Relaxed structures from a DFT study of these cases:
- an N dangling bond (backed by two Si) with added H near the interface of nitrided SiO2 on Si(110)
- an N dangling bond (backed by two Si) near the interface of nitrided SiO2 on Si(110)

They can include metastable forms and reference structures, such as a clean host or a free molecule. Learned potentials proposed many of the starting structures, and made any amorphous part.

A periodic cell (H4N8O68Si155, charge +1, net moment 1 μB), relaxed in r2SCAN:
235
Lattice="10.8886 0 0 0 11.5491 0 -0.726 -0.4287 31.4864" pbc="T T T"
Si 1.306 7.785 0.521
Si 2.523 5.657 0.672
Si 7.732 1.785 0.858
Si 7.94 5.529 0.925
Si 6.647 7.506 0.911
Si 2.791 9.545 0.87
Si 6.52 11.354 0.913
Si 7.937 9.463 1.014
Si 1.225 11.359 0.964
Si 2.326 1.901 1.059
Si 1.06 3.878 1.075
Si 6.485 3.712 1.151
Si 10.762 7.628 2.587
Si 9.299 1.793 2.687
Si 3.81 5.727 2.723
Si 9.329 5.731 2.803
Si 5.28 7.553 2.836
Si 3.765 1.788 2.935
Si 10.584 3.764 2.918
Si 3.938 9.491 2.887
Si 9.335 9.508 2.887
Si 5.197 11.441 2.86
Si 10.709 11.427 2.865
Si 5.082 3.749 2.969
Si 1.113 7.605 4.636
Si 7.957 1.819 4.665
Si 2.468 5.684 4.672
Si 7.956 5.694 4.735
Si 2.492 9.503 4.741
Si 6.6 11.454 4.746
Si 1.124 3.744 4.777
Si 6.589 3.76 4.765
Si 6.591 7.595 4.775
Si 7.954 9.511 4.789
Si 1.129 11.435 4.808
Si 2.468 1.806 4.859
Si 9.295 1.827 6.627
Si 3.845 5.675 6.611
Si 10.66 7.598 6.608
Si 3.873 1.826 6.73
Si 10.66 3.747 6.69
Si 5.232 3.753 6.687
Si 9.301 5.677 6.669
Si 5.212 7.593 6.674
Si 3.854 9.523 6.667
Si 9.293 9.52 6.714
Si 5.23 11.439 6.679
Si 10.649 11.438 6.708
Si 1.134 -0.098 8.617
Si 6.576 -0.104 8.618
Si 2.506 1.818 8.645
Si 7.94 1.818 8.569
Si 1.139 3.748 8.597
Si 6.582 3.755 8.604
Si 2.497 5.67 8.552
Si 7.947 5.675 8.602
Si 1.13 7.601 8.552
Si 6.57 7.596 8.601
Si 2.495 9.52 8.59
Si 7.936 9.512 8.634
Si -0.221 -0.107 10.539
Si 9.303 1.822 10.499
Si -0.219 3.742 10.512
Si 5.218 3.747 10.517
Si 3.847 5.676 10.486
Si 9.306 5.677 10.531
Si -0.216 7.597 10.505
Si 5.212 7.595 10.517
Si 3.848 9.524 10.52
Si 5.219 -0.111 10.557
Si 3.86 1.823 10.569
Si 9.301 9.524 10.556
Si 7.936 1.808 12.421
Si 1.137 3.741 12.43
Si 6.583 3.743 12.423
Si 2.497 5.672 12.414
Si 1.133 7.605 12.445
Si 6.575 7.608 12.435
Si 1.136 -0.1 12.463
Si 6.577 -0.103 12.494
Si 2.508 1.807 12.501
Si 7.937 5.677 12.457
Si 2.505 9.524 12.454
Si 7.948 9.518 12.492
Si -0.288 3.728 14.296
Si 5.206 3.721 14.322
Si 3.894 5.675 14.308
Si -0.232 -0.108 14.376
Si 3.857 1.794 14.447
Si 9.265 1.795 14.357
Si 9.288 5.681 14.394
Si -0.224 7.599 14.388
Si 5.239 7.616 14.363
Si 9.307 9.531 14.426
Si 3.889 9.555 14.365
Si 5.274 -0.109 14.476
Si 1.087 3.747 16.157
Si 6.564 3.71 16.211
Si 2.476 5.63 16.158
Si 1.252 7.624 16.224
Si 6.662 7.648 16.242
Si 1.052 -0.12 16.342
Si 2.397 1.819 16.323
Si 7.932 1.803 16.307
Si 7.896 5.652 16.309
Si 2.527 9.58 16.265
Si 8.059 9.526 16.434
Si 6.593 -0.149 16.483
Si 3.9 5.655 17.978
Si 5.202 7.58 18.026
Si 5.214 3.731 18.102
Si -0.182 3.786 18.093
Si 9.405 5.72 18.093
Si 9.298 1.888 18.212
Si -0.011 7.511 18.16
Si -0.283 -0.057 18.33
Si 3.716 1.808 18.255
Si 3.766 9.402 18.256
Si 5.067 -0.083 18.359
Si 9.459 9.389 18.399
O 0.928 3.988 19.308
O 6.312 4.041 19.323
H 8.427 1.953 19.419
O 3.179 5.832 19.443
O 5.913 7.488 19.499
O 2.73 8.912 19.453
O 0.702 0.246 19.609
O 9.034 5.952 19.706
N 0.631 7.102 19.772
O 8.601 9.034 19.765
O 5.609 0.428 19.88
N 3.137 1.431 19.907
Si 1.828 8.083 20.549
Si 1.635 1.06 20.643
Si 10.256 6.35 20.745
Si 4.594 1.308 20.851
Si 1.02 3.926 20.937
Si 5.979 4.061 20.924
Si 3.419 5.692 21.047
O 4.93 2.865 21.12
Si 5.888 7.155 21.08
O 0.864 2.351 21.279
N 5.163 5.565 21.341
Si 8.52 8.473 21.297
O 1.08 9.256 21.388
O 2.484 4.432 21.458
O 7.402 7.331 21.537
N -0.258 4.889 21.594
O 7.315 3.581 21.717
N 2.799 7.176 21.701
O 9.816 7.585 21.71
O 1.986 0.123 21.895
O 5.116 8.319 21.907
O 8.272 9.782 22.183
O 4.642 0.67 22.322
O 8.216 0.92 22.338
Si 1.679 10.235 22.524
Si 7.783 2.44 22.805
Si 3.775 8.14 22.8
O 3.045 9.554 23.066
Si 8.015 11.041 23.143
Si 9.982 4.518 23.168
O 9.157 3.111 23.372
O 8.958 5.673 23.642
Si 5.484 0.773 23.705
O 6.451 2.122 23.74
O 0.623 10.44 23.692
O 6.505 11.057 23.741
O 0.46 4.489 24.049
O 4.194 7.569 24.258
O 9.021 10.869 24.386
O 6.723 6.86 24.509
O 4.384 0.689 24.898
Si 8.136 6.182 24.949
Si -0.367 10.636 24.923
Si 5.308 6.982 25.287
Si 0.905 5.201 25.424
O 0.772 6.837 25.386
O 4.806 5.52 25.698
O 9.025 7.327 25.659
O 0.022 0.421 25.756
O 2.369 4.646 25.838
H 7.857 5.06 25.854
O -0.22 9.322 25.865
Si -0.387 7.735 26.145
Si 4.104 -0.067 26.305
O 4.915 10.106 26.287
O -0.266 4.773 26.463
Si 3.806 4.686 26.619
O 5.529 7.737 26.716
O 2.574 11.085 26.716
O 4.613 3.288 26.829
Si -0.467 0.818 27.245
O 8.934 0.175 27.391
Si 5.585 9.185 27.422
O 4.713 0.807 27.513
O -0.481 2.399 27.491
O 7.102 9.702 27.639
O -0.286 7.449 27.737
Si -0.221 3.95 27.835
Si 4.822 2.296 28.095
O 3.552 5.326 28.093
Si 1.859 10.752 28.148
O 0.576 0.162 28.308
O 1.457 9.206 28.406
Si 8.171 10.671 28.35
O 1.231 4.183 28.487
O 9.563 4.558 28.851
O 4.771 9.226 28.854
O 6.182 2.297 28.976
Si 0.674 7.885 28.956
O 9.309 9.727 29.004
O 3.613 2.701 29.072
Si 2.294 5.229 29.118
O 1.751 6.731 29.256
O 2.926 11.065 29.344
O 7.421 -0.004 29.487
O 8.586 2.395 29.794
Si 7.238 1.534 29.969
Si 3.967 10.014 30.037
Si 9.099 3.86 30.23
H 2.7 0.984 30.521
N -0.138 8.029 30.488
Si 9.64 9.345 30.533
Si 3.414 3.111 30.621
N 2.624 4.654 30.704
O 8.033 4.809 30.993
O 3.097 9.067 31.039
O 4.95 10.891 30.971
N 2.618 1.738 31.198
O -0.526 3.566 31.171
H 5.041 7.109 31.194
O 8.251 8.941 31.231
O -0.596 10.665 31.232
O 4.863 3.368 31.271

A periodic cell (H4N8O68Si155, charge +2), relaxed in r2SCAN:
235
Lattice="10.8886 0 0 0 11.5491 0 -0.726 -0.4287 31.4864" pbc="T T T"
Si 1.305 7.786 0.508
Si 2.528 5.657 0.662
Si 7.737 1.783 0.852
Si 7.938 5.529 0.914
Si 6.641 7.507 0.904
Si 2.794 9.544 0.863
Si 6.519 11.358 0.905
Si 7.935 9.461 1.006
Si 1.219 11.357 0.959
Si 2.322 1.899 1.05
Si 6.485 3.71 1.146
Si 1.057 3.882 1.066
Si 10.764 7.627 2.578
Si 9.294 1.793 2.683
Si 3.81 5.726 2.716
Si 9.328 5.733 2.793
Si 5.28 7.55 2.831
Si 3.762 1.791 2.928
Si 10.585 3.76 2.913
Si 3.934 9.493 2.884
Si 9.331 9.509 2.883
Si 5.197 11.439 2.855
Si 10.707 11.423 2.862
Si 5.085 3.746 2.967
Si 1.111 7.605 4.627
Si 7.958 1.815 4.664
Si 2.471 5.679 4.665
Si 7.959 5.689 4.726
Si 2.492 9.498 4.738
Si 6.596 11.456 4.743
Si 1.122 3.745 4.771
Si 6.588 3.76 4.762
Si 6.589 7.596 4.77
Si 7.954 9.508 4.784
Si 1.126 11.436 4.805
Si 2.469 1.802 4.855
Si 9.294 1.826 6.626
Si 3.843 5.675 6.606
Si 10.662 7.591 6.602
Si 3.871 1.826 6.728
Si 5.232 3.749 6.686
Si 10.66 3.742 6.687
Si 9.299 5.677 6.664
Si 5.214 7.587 6.67
Si 3.852 9.522 6.665
Si 9.292 9.52 6.711
Si 5.23 11.435 6.678
Si 10.651 11.433 6.707
Si 2.498 5.665 8.549
Si 1.128 7.6 8.548
Si 1.133 -0.099 8.617
Si 6.574 -0.104 8.617
Si 2.507 1.813 8.645
Si 7.941 1.812 8.57
Si 1.137 3.747 8.595
Si 6.58 3.755 8.601
Si 7.947 5.669 8.599
Si 6.569 7.596 8.599
Si 2.498 9.514 8.589
Si 7.939 9.507 8.632
Si -0.22 -0.113 10.54
Si 9.302 1.821 10.5
Si -0.218 3.737 10.512
Si 5.219 3.742 10.518
Si 3.846 5.676 10.485
Si 9.304 5.676 10.53
Si -0.215 7.592 10.505
Si 5.214 7.589 10.518
Si 3.846 9.523 10.521
Si 5.221 -0.117 10.559
Si 3.859 1.822 10.57
Si 9.3 9.523 10.557
Si 7.938 1.803 12.425
Si 1.136 3.741 12.431
Si 6.582 3.742 12.425
Si 2.498 5.667 12.415
Si 1.131 7.604 12.446
Si 6.576 7.606 12.438
Si 1.134 -0.101 12.465
Si 6.576 -0.104 12.496
Si 2.508 1.802 12.503
Si 7.939 5.671 12.459
Si 2.506 9.519 12.456
Si 7.949 9.512 12.494
Si -0.285 3.723 14.3
Si 5.206 3.716 14.326
Si 3.892 5.675 14.311
Si -0.231 -0.112 14.38
Si 9.264 1.795 14.361
Si 9.286 5.682 14.398
Si -0.221 7.594 14.392
Si 5.241 7.611 14.367
Si 9.306 9.532 14.43
Si 3.889 9.555 14.367
Si 5.275 -0.112 14.479
Si 3.855 1.794 14.451
Si 1.084 3.747 16.163
Si 6.563 3.71 16.214
Si 2.478 5.625 16.163
Si 1.251 7.625 16.23
Si 6.661 7.65 16.247
Si 1.049 -0.12 16.347
Si 2.4 1.813 16.331
Si 7.936 1.8 16.314
Si 7.898 5.648 16.313
Si 2.529 9.577 16.267
Si 8.062 9.523 16.439
Si 6.591 -0.147 16.486
Si 3.896 5.657 17.986
Si 5.207 7.579 18.034
Si 5.224 3.733 18.11
Si -0.18 3.782 18.103
Si 9.403 5.721 18.1
Si 9.295 1.887 18.222
Si -0.007 7.507 18.168
Si -0.28 -0.06 18.338
Si 3.711 1.816 18.265
Si 3.76 9.405 18.262
Si 5.072 -0.084 18.367
Si 9.457 9.387 18.407
O 0.928 3.993 19.312
O 6.317 4.051 19.327
H 8.421 1.943 19.428
O 3.179 5.825 19.449
O 5.909 7.497 19.507
O 2.729 8.904 19.451
O 0.707 0.247 19.609
O 9.034 5.949 19.71
N 0.63 7.102 19.777
O 8.602 9.027 19.766
O 5.613 0.436 19.878
N 3.139 1.428 19.908
Si 1.637 1.059 20.65
Si 1.828 8.083 20.558
Si 10.254 6.349 20.755
Si 4.598 1.313 20.857
Si 1.02 3.927 20.945
Si 5.983 4.066 20.931
O 4.929 2.872 21.112
Si 3.42 5.692 21.056
Si 5.887 7.16 21.091
O 0.865 2.351 21.278
N 5.165 5.568 21.345
Si 8.52 8.475 21.306
O 1.082 9.261 21.387
O 2.485 4.431 21.463
O 7.403 7.331 21.538
N -0.26 4.889 21.597
O 7.316 3.579 21.72
N 2.8 7.177 21.705
O 9.818 7.587 21.714
O 1.992 0.123 21.897
O 5.114 8.323 21.913
O 8.269 9.787 22.182
O 4.646 0.674 22.324
O 8.216 0.922 22.344
Si 1.678 10.236 22.53
Si 7.785 2.44 22.813
Si 3.775 8.142 22.81
O 3.041 9.554 23.073
Si 9.982 4.518 23.175
Si 8.014 11.042 23.15
O 9.158 3.112 23.377
O 8.959 5.675 23.644
Si 5.485 0.776 23.711
O 6.451 2.125 23.744
O 0.617 10.445 23.689
O 6.503 11.058 23.745
O 0.466 4.49 24.046
O 4.194 7.566 24.262
O 9.018 10.864 24.392
O 6.726 6.866 24.508
O 4.381 0.692 24.899
Si -0.368 10.639 24.926
Si 8.138 6.187 24.952
Si 5.312 6.982 25.289
Si 0.911 5.205 25.42
O 0.777 6.84 25.379
O 4.816 5.516 25.697
O 9.031 7.334 25.656
O 0.021 0.425 25.757
O 2.374 4.65 25.835
H 7.86 5.068 25.859
O -0.212 9.326 25.868
Si -0.38 7.737 26.14
Si 4.102 -0.067 26.304
O 4.906 10.102 26.282
O -0.262 4.778 26.457
Si 3.812 4.686 26.614
O 5.531 7.736 26.718
O 2.57 11.093 26.717
O 4.614 3.285 26.825
Si -0.469 0.824 27.245
O 8.931 0.183 27.391
Si 5.582 9.187 27.418
O 4.719 0.802 27.513
O -0.48 2.405 27.492
O 7.097 9.71 27.634
O -0.276 7.445 27.733
Si -0.22 3.956 27.829
Si 4.823 2.294 28.088
O 3.557 5.326 28.089
Si 1.855 10.758 28.146
O 0.571 0.165 28.31
Si 8.169 10.675 28.344
O 1.459 9.211 28.41
O 1.229 4.191 28.488
O 9.562 4.564 28.844
O 4.769 9.231 28.852
O 6.182 2.299 28.975
Si 0.68 7.886 28.95
O 9.305 9.726 28.997
O 3.613 2.699 29.067
Si 2.298 5.234 29.111
O 1.76 6.737 29.264
O 2.922 11.072 29.346
O 7.424 -0.005 29.491
O 8.587 2.397 29.794
Si 7.24 1.536 29.959
Si 3.966 10.022 30.03
Si 9.096 3.867 30.219
H 2.678 0.989 30.504
N -0.139 8.028 30.483
Si 9.637 9.342 30.523
Si 3.412 3.109 30.612
N 2.629 4.655 30.7
O 8.028 4.814 30.985
O 3.102 9.073 31.04
O 4.95 10.897 30.968
N 2.608 1.739 31.189
O -0.532 3.579 31.17
H 5.031 7.106 31.19
O 8.249 8.936 31.228
O -0.601 10.66 31.231
O 4.858 3.357 31.273

A periodic cell (H5N8O68Si155, charge +1), relaxed in r2SCAN:
236
Lattice="10.8886 0 0 0 11.5491 0 -0.726 -0.4287 31.4864" pbc="T T T"
Si 1.305 7.767 0.542
Si 2.532 5.648 0.689
Si 7.745 1.774 0.862
Si 7.963 5.512 0.929
Si 6.669 7.489 0.914
Si 2.788 9.529 0.883
Si 6.544 11.335 0.943
Si 7.956 9.447 1.034
Si 1.232 11.349 0.955
Si 2.346 1.885 1.07
Si 6.499 3.704 1.15
Si 1.079 3.859 1.076
Si 10.772 7.609 2.603
Si 9.319 1.778 2.692
Si 3.826 5.713 2.731
Si 9.344 5.71 2.809
Si 5.298 7.537 2.838
Si 3.781 1.771 2.943
Si 10.603 3.749 2.918
Si 3.955 9.472 2.886
Si 9.355 9.49 2.897
Si 5.21 11.428 2.872
Si 10.722 11.411 2.859
Si 5.096 3.735 2.965
Si 1.135 7.587 4.646
Si 7.97 1.806 4.666
Si 2.485 5.67 4.68
Si 7.97 5.68 4.742
Si 2.509 9.489 4.744
Si 1.143 3.726 4.781
Si 6.604 3.743 4.766
Si 6.607 7.577 4.779
Si 7.968 9.496 4.797
Si 1.147 11.418 4.804
Si 6.619 11.435 4.754
Si 2.483 1.792 4.865
Si 9.315 1.811 6.628
Si 3.866 5.656 6.617
Si 10.675 7.585 6.615
Si 3.893 1.808 6.735
Si 5.249 3.74 6.689
Si 10.676 3.735 6.691
Si 9.321 5.659 6.673
Si 5.228 7.58 6.678
Si 3.874 9.506 6.67
Si 9.311 9.502 6.719
Si 5.246 11.427 6.684
Si 10.664 11.425 6.704
Si 1.153 -0.114 8.614
Si 2.521 1.807 8.645
Si 7.956 1.807 8.569
Si 1.159 3.731 8.598
Si 6.603 3.738 8.604
Si 2.513 5.659 8.554
Si 7.963 5.663 8.604
Si 1.152 7.583 8.554
Si 6.591 7.579 8.602
Si 2.51 9.51 8.59
Si 7.952 9.502 8.638
Si 6.597 11.428 8.62
Si -0.205 -0.117 10.534
Si 9.325 1.806 10.497
Si -0.202 3.732 10.51
Si 5.234 3.738 10.514
Si 3.869 5.66 10.485
Si 9.328 5.662 10.53
Si -0.2 7.588 10.504
Si 5.226 7.586 10.514
Si 3.868 9.509 10.517
Si 5.235 -0.12 10.555
Si 3.881 1.807 10.566
Si 9.323 9.508 10.556
Si 7.953 1.8 12.416
Si 1.159 3.727 12.426
Si 6.605 3.729 12.418
Si 2.513 5.664 12.41
Si 1.154 7.591 12.441
Si 6.596 7.595 12.428
Si 2.522 9.516 12.449
Si 1.157 -0.115 12.457
Si 6.599 -0.117 12.488
Si 2.525 1.798 12.495
Si 7.952 5.67 12.452
Si 7.964 9.511 12.49
Si 9.288 1.783 14.349
Si -0.272 3.723 14.286
Si 5.224 3.716 14.312
Si 3.916 5.664 14.3
Si -0.214 -0.115 14.369
Si 3.881 1.782 14.44
Si 9.309 5.669 14.385
Si -0.21 7.595 14.378
Si 5.255 7.61 14.352
Si 3.91 9.543 14.359
Si 9.328 9.52 14.424
Si 5.292 -0.116 14.468
Si 1.11 3.741 16.143
Si 2.492 5.631 16.149
Si 6.585 3.7 16.201
Si 1.269 7.618 16.214
Si 6.683 7.638 16.23
Si 1.078 -0.128 16.333
Si 2.414 1.818 16.31
Si 7.951 1.799 16.297
Si 7.913 5.648 16.301
Si 2.547 9.574 16.262
Si 8.075 9.521 16.434
Si 6.619 -0.16 16.472
Si 3.925 5.651 17.96
Si 5.224 7.573 18.011
Si 5.221 3.723 18.082
Si -0.161 3.786 18.075
Si 9.425 5.714 18.084
Si -0.004 7.516 18.144
Si 3.744 1.79 18.234
Si 9.324 1.885 18.199
Si 3.796 9.394 18.249
Si -0.258 -0.056 18.317
Si 5.089 -0.09 18.341
Si 9.48 9.396 18.4
O 0.963 3.975 19.29
O 6.32 4.016 19.317
H 8.458 1.956 19.412
O 3.203 5.847 19.433
O 5.965 7.468 19.48
O 2.754 8.932 19.467
O 0.721 0.236 19.614
O 9.052 5.955 19.706
N 0.653 7.102 19.762
O 8.643 9.073 19.801
O 5.636 0.415 19.876
N 3.163 1.428 19.909
Si 1.849 8.08 20.532
Si 1.66 1.059 20.63
Si 10.285 6.344 20.727
Si 4.622 1.298 20.831
Si 1.059 3.918 20.911
Si 5.996 4.054 20.908
Si 3.448 5.693 21.027
Si 5.928 7.149 21.055
O 4.972 2.844 21.156
O 0.894 2.35 21.281
N 5.192 5.563 21.334
Si 8.567 8.467 21.306
O 2.518 4.429 21.447
O 1.098 9.242 21.404
O 7.431 7.346 21.548
N -0.22 4.881 21.577
O 7.344 3.597 21.709
N 2.82 7.173 21.694
O 9.851 7.562 21.721
O 1.992 0.132 21.907
O 5.15 8.313 21.886
O 4.676 0.64 22.311
O 8.222 0.915 22.295
O 8.366 9.751 22.264
Si 1.726 10.227 22.505
Si 7.812 2.443 22.767
Si 3.808 8.134 22.766
O 3.098 9.561 23.048
Si 10.018 4.492 23.13
Si 8.069 11.056 23.132
O 9.195 3.082 23.346
O 8.991 5.64 23.626
Si 5.54 0.764 23.663
O 6.49 2.115 23.726
O 0.727 10.421 23.746
O 6.566 11.054 23.765
O 0.483 4.45 24.04
O 4.219 7.574 24.24
O 9.103 11.007 24.386
O 6.735 6.809 24.474
O 4.437 0.664 24.884
Si 8.139 6.117 24.917
Si -0.336 10.585 24.907
Si 5.327 6.963 25.249
Si 0.915 5.172 25.407
O 0.77 6.809 25.378
O 4.806 5.517 25.69
O 9.007 7.257 25.67
O 2.377 4.623 25.836
H 7.848 4.984 25.804
O -0.267 9.269 25.837
O 0.21 0.3 25.852
H 1.693 0.029 26.141
Si -0.407 7.675 26.135
Si 4.176 -0.028 26.298
O 4.722 10.044 26.406
O -0.256 4.749 26.451
Si 3.814 4.683 26.615
O 2.492 -0.316 26.694
O 5.577 7.732 26.672
O 4.625 3.283 26.823
O 8.98 0.131 27.349
Si -0.447 0.799 27.295
Si 5.582 9.139 27.443
O 4.719 0.822 27.519
O -0.438 2.377 27.453
O 7.072 9.758 27.558
O -0.294 7.428 27.73
Si -0.202 3.94 27.829
Si 4.849 2.325 28.111
O 3.566 5.315 28.09
Si 1.837 10.722 28.268
Si 8.168 10.659 28.328
O 0.6 0.178 28.387
O 1.435 9.189 28.381
O 1.252 4.162 28.471
O 9.578 4.526 28.84
O 4.845 9.119 28.907
O 6.214 2.302 28.964
Si 0.653 7.843 28.963
O 9.287 9.7 28.983
O 3.627 2.695 29.075
Si 2.309 5.21 29.122
O 1.759 6.716 29.222
O 3.044 11.002 29.273
O 7.426 0.005 29.438
O 8.619 2.366 29.772
Si 7.258 1.53 29.981
Si 4.031 9.935 30.067
Si 9.126 3.832 30.234
N -0.143 8.01 30.48
Si 9.64 9.335 30.527
H 2.826 0.951 30.584
Si 3.431 3.11 30.633
N 2.632 4.646 30.703
O 8.056 4.775 30.99
O 3.074 9.042 31.016
O 4.979 10.847 30.982
O -0.486 3.536 31.148
N 2.641 1.731 31.202
H 5.072 7.104 31.189
O 8.25 8.957 31.224
O -0.559 10.658 31.181
O 4.891 3.366 31.251

A periodic cell (H5N8O68Si155, net moment 1 μB), relaxed in r2SCAN:
236
Lattice="10.8886 0 0 0 11.5491 0 -0.726 -0.4287 31.4864" pbc="T T T"
Si 1.326 7.773 0.529
Si 2.539 5.648 0.677
Si 7.752 1.776 0.856
Si 7.966 5.519 0.929
Si 6.673 7.495 0.913
Si 2.814 9.533 0.871
Si 6.54 11.343 0.914
Si 7.959 9.456 1.017
Si 1.253 11.349 0.968
Si 2.356 1.89 1.063
Si 1.084 3.861 1.077
Si 6.508 3.704 1.15
Si 10.782 7.617 2.594
Si 9.323 1.78 2.687
Si 3.83 5.714 2.726
Si 9.352 5.717 2.809
Si 5.302 7.541 2.837
Si 3.793 1.775 2.936
Si 10.607 3.753 2.919
Si 3.962 9.477 2.885
Si 9.358 9.497 2.887
Si 5.221 11.43 2.86
Si 10.732 11.417 2.865
Si 5.105 3.74 2.967
Si 1.137 7.591 4.641
Si 7.978 1.808 4.662
Si 2.489 5.674 4.675
Si 7.977 5.684 4.74
Si 2.514 9.492 4.741
Si 6.625 11.439 4.745
Si 1.148 3.729 4.779
Si 6.612 3.746 4.766
Si 6.613 7.58 4.777
Si 7.975 9.499 4.79
Si 1.153 11.421 4.809
Si 2.491 1.796 4.857
Si 9.319 1.813 6.626
Si 3.87 5.659 6.613
Si 10.68 7.588 6.611
Si 3.897 1.81 6.729
Si 5.254 3.742 6.686
Si 10.682 3.736 6.69
Si 9.326 5.661 6.671
Si 5.232 7.582 6.674
Si 3.878 9.508 6.667
Si 9.315 9.504 6.714
Si 5.252 11.429 6.677
Si 10.669 11.427 6.705
Si 1.157 -0.113 8.615
Si 2.525 1.808 8.641
Si 7.959 1.808 8.566
Si 1.162 3.732 8.597
Si 6.605 3.74 8.603
Si 2.517 5.66 8.551
Si 7.967 5.664 8.602
Si 1.155 7.585 8.552
Si 6.594 7.58 8.6
Si 2.514 9.511 8.587
Si 7.955 9.503 8.632
Si 6.599 11.43 8.616
Si -0.203 -0.116 10.533
Si 9.326 1.806 10.495
Si -0.199 3.732 10.509
Si 5.236 3.738 10.512
Si 3.87 5.661 10.483
Si 9.329 5.662 10.529
Si -0.197 7.588 10.502
Si 5.229 7.586 10.512
Si 3.87 9.509 10.515
Si 5.237 -0.12 10.551
Si 3.883 1.807 10.564
Si 9.324 9.508 10.551
Si 7.954 1.799 12.414
Si 1.159 3.726 12.427
Si 6.605 3.729 12.418
Si 2.514 5.664 12.409
Si 1.154 7.59 12.44
Si 6.596 7.594 12.428
Si 2.523 9.516 12.447
Si 1.158 -0.115 12.457
Si 6.599 -0.117 12.486
Si 2.527 1.798 12.493
Si 7.953 5.67 12.451
Si 7.965 9.51 12.484
Si 9.286 1.782 14.348
Si -0.272 3.722 14.288
Si 5.224 3.713 14.313
Si 3.915 5.662 14.3
Si -0.215 -0.115 14.367
Si 3.88 1.781 14.44
Si 9.308 5.668 14.384
Si -0.209 7.593 14.378
Si 5.255 7.608 14.353
Si 3.909 9.542 14.358
Si 9.327 9.519 14.416
Si 5.291 -0.118 14.468
Si 1.107 3.738 16.147
Si 2.492 5.626 16.149
Si 6.582 3.699 16.203
Si 1.27 7.614 16.213
Si 6.68 7.635 16.232
Si 1.073 -0.129 16.332
Si 2.413 1.816 16.31
Si 7.947 1.797 16.294
Si 7.912 5.646 16.299
Si 2.543 9.573 16.258
Si 8.073 9.519 16.422
Si 6.614 -0.162 16.474
Si 3.921 5.646 17.965
Si 5.216 7.572 18.012
Si 5.223 3.723 18.089
Si -0.167 3.782 18.079
Si 9.424 5.711 18.081
Si 0.001 7.508 18.145
Si 3.737 1.792 18.239
Si 9.317 1.881 18.197
Si 3.79 9.392 18.245
Si -0.267 -0.061 18.317
Si 5.08 -0.09 18.345
Si 9.479 9.383 18.384
O 0.944 3.978 19.299
O 6.324 4.025 19.316
H 8.448 1.952 19.407
O 3.196 5.833 19.433
O 2.748 8.914 19.45
O 5.934 7.473 19.486
O 0.712 0.239 19.606
O 9.05 5.948 19.698
N 0.649 7.095 19.761
O 8.617 9.033 19.755
O 5.622 0.416 19.876
N 3.15 1.427 19.901
Si 1.845 8.078 20.533
Si 1.65 1.055 20.632
Si 10.274 6.346 20.731
Si 4.607 1.3 20.838
Si 1.038 3.919 20.924
Si 5.992 4.051 20.912
Si 3.436 5.688 21.033
O 4.949 2.854 21.125
Si 5.907 7.146 21.064
O 0.88 2.346 21.277
N 5.179 5.557 21.334
Si 8.538 8.466 21.281
O 2.5 4.427 21.449
O 1.095 9.246 21.382
O 7.418 7.327 21.53
N -0.238 4.886 21.587
O 7.33 3.579 21.712
N 2.814 7.17 21.692
O 9.832 7.577 21.701
O 1.991 0.121 21.893
O 5.135 8.31 21.896
O 8.293 9.774 22.175
O 4.653 0.66 22.313
O 8.235 0.917 22.329
Si 1.696 10.227 22.512
Si 7.799 2.436 22.794
Si 3.792 8.134 22.784
O 3.065 9.55 23.053
Si 8.033 11.034 23.128
Si 10.001 4.514 23.156
O 9.172 3.108 23.365
O 8.978 5.67 23.636
Si 5.5 0.763 23.689
O 6.469 2.112 23.731
O 0.646 10.419 23.691
O 6.523 11.049 23.727
O 0.475 4.486 24.048
O 4.21 7.568 24.248
O 9.038 10.865 24.374
O 6.739 6.859 24.496
O 4.402 0.676 24.887
Si 8.149 6.176 24.937
Si -0.353 10.626 24.912
Si 5.325 6.984 25.274
Si 0.919 5.203 25.42
O 0.776 6.837 25.385
O 0.038 0.413 25.744
O 4.83 5.521 25.694
O 9.032 7.32 25.659
O 2.393 4.67 25.829
H 7.867 5.053 25.839
O -0.217 9.318 25.865
H 2.132 2.073 26.098
Si -0.382 7.731 26.147
Si 4.122 -0.077 26.295
O 4.966 10.116 26.285
O -0.243 4.763 26.465
Si 3.829 4.693 26.617
O 5.547 7.738 26.704
O 2.6 11.029 26.702
O 4.638 3.296 26.828
Si -0.444 0.806 27.237
O 8.96 0.159 27.384
Si 5.614 9.181 27.42
O 4.704 0.811 27.504
O -0.469 2.387 27.487
O 7.135 9.68 27.645
O -0.284 7.444 27.738
Si -0.195 3.936 27.835
Si 4.834 2.296 28.09
O 3.572 5.327 28.091
Si 1.881 10.727 28.141
O 0.607 0.151 28.29
O 1.469 9.187 28.404
Si 8.199 10.66 28.352
O 1.262 4.159 28.476
O 4.793 9.218 28.847
O 9.598 4.547 28.856
O 6.196 2.28 28.966
Si 0.68 7.87 28.959
O 9.341 9.724 29.007
O 3.63 2.707 29.07
Si 2.313 5.214 29.118
O 1.753 6.71 29.244
O 2.947 11.048 29.335
O 7.441 -0.011 29.477
O 8.597 2.391 29.779
Si 7.253 1.526 29.968
Si 3.988 10.001 30.036
Si 9.125 3.846 30.233
H 2.724 0.977 30.517
N -0.122 8.017 30.492
Si 9.664 9.339 30.539
Si 3.436 3.105 30.624
N 2.642 4.647 30.704
O 8.065 4.799 30.997
O 3.115 9.051 31.031
O 4.971 10.879 30.967
N 2.644 1.729 31.195
O -0.501 3.531 31.167
H 5.071 7.101 31.192
O 8.268 8.941 31.226
O -0.568 10.659 31.232
O 4.888 3.365 31.266
